HfPd4Au (F-43m)

HfPd4Au was derived from HfNi4Au (F-43m; itself a constructed crystal) by replacing Ni by Pd.

How was it computed?
The geometry is from r2SCAN (our DFT code, 500 eV cutoff) under symmetry constraints. Values from the hybrid HSE06 (our DFT code) follow a separate relaxation.

Computing times, on virtual CPUs of a shared AMD EPYC server
Method | k-points | One run
r2SCAN (our DFT code) | 10×10×10 | 65 s on 1 CPU
r2SCAN+rVV10 (VASP) | 10×10×10 | not given
OFR2 (VASP) | 10×10×10 | not given
HSE06 (our DFT code) | 8×8×8 | 52 s on 8 CPUs
PBEsol+DMFT (w2dynamics) | 14×14×14 | not given
One run is the wall time to compute the 6-atom cell from scratch, at fixed geometry with those k-points, plus any analysis of its bands, orbitals and charges, which differs between methods. DMFT's k-points and times are for primitive cells, which can have fewer atoms, and one run covers its bands and all the iterations of its loop.

A machine-learned potential finds that this structure, once disturbed, distorts and gains at least 126 meV per atom. The plasma energy is the unscreened one, from the bands' slopes on the Fermi surface, which was sampled on a fine grid of its own, and not on the k-mesh. It is not the plasmon's energy, which is shifted by transitions between bands. Among metals that have been measured, Drude fits to optical data mostly come within 10% of such values for simple and noble metals. They are up to about 40% lower for transition metals and their compounds, and lower still for strongly correlated ones. Spin-orbit coupling can matter with Au and Hf: in tests on metals with 5d elements, it lowered the plasma energy by 5% typically and 17% at most. The product ρλ of resistivity and mean free path follows from the Fermi surface alone, which was sampled on a fine grid of its own, and not on the k-mesh. It assumes one mean free path λ for all electrons, and gives neither ρ nor λ by itself. The smaller it is, the less resistivity a thin film's or wire's surfaces add. As a guide to real films it is rough: among metals that have been measured, fits to resistivity against thickness match it for some, and are larger for most, at times tenfold. Spin-orbit coupling can matter with Au and Hf: in tests on W and Pt, it raised ρλ by 10 to 25%. HSE06 tends to make a metal's bands too wide and its moments too large, so a GGA is often nearer to measurement.

Where are the atoms?
The crystal is cubic (F-43m). Its primitive cell in extended XYZ format, in Å:
6
Lattice="0 3.6635 3.6635 3.6635 0 3.6635 3.6635 3.6635 0" pbc="T T T"
Pd 4.578 2.749 4.578
Pd 4.578 4.578 2.749
Pd 2.749 2.749 2.749
Pd 2.749 4.578 4.578
Hf 0 0 0
Au 5.495 5.495 5.495

What is known of its stability?
At 0 K, PBEsol in our DFT code finds it unstable, with imaginary vibration at the zone centre (down to 46i cm⁻¹).

What does the calculation predict?
Property | r2SCAN | HSE06
Formation energy (eV/atom) | −0.442 | −0.528
Volume per atom (Å³) | 16.39 | 16.41
Drude plasma energy (mean over directions), in eV | 4.10 | n/a
Resistivity times mean free path, ρλ (mean over directions), in 10⁻¹⁶ Ω m² | 15.0 | n/a

It has no band gap in r2SCAN, and the states at the Fermi level are mainly Pd d. It has none in HSE06 either. BLYP in the program Quantum ESPRESSO disagrees on the volume per atom, giving 17.72 Å³. Dynamical mean-field theory (PBEsol+DMFT in w2dynamics; U = 5.1 eV and J = 0.7 eV on Pd d) describes the paramagnet at 600 K. Such results depend on U and J. The paramagnet is a Fermi liquid. It has a mass enhancement of 1.1 and no large unscreened d moment.